Relaxed crystal structures

Ge3Ir2Te3 (R-3), relaxed in r2SCAN:
{"group": "R-3", "cell": {"a": 12.724, "c": 15.642}, "sites": [["Ge", "18f", 0.0012, 0.1643, 0.3399], ["Ge", "18f", 0.0555, 0.7858, 0.9452], ["Ir", "6c", 0, 0, 0.2576], ["Ir", "18f", 0.0015, 0.4972, 0.7454], ["Te", "18f", 0.0225, 0.1847, 0.8341], ["Te", "18f", 0.0515, 0.5972, 0.0982]]}

Sn3Ir2Te3 (R-3), relaxed in r2SCAN:
{"group": "R-3", "cell": {"a": 13.293, "c": 16.305}, "sites": [["Sn", "18f", 0.0015, 0.1641, 0.3392], ["Sn", "18f", 0.0554, 0.7852, 0.945], ["Ir", "6c", 0, 0, 0.25], ["Ir", "18f", 0.0007, 0.5002, 0.7515], ["Te", "18f", 0.0161, 0.1795, 0.8341], ["Te", "18f", 0.0532, 0.6016, 0.1017]]}
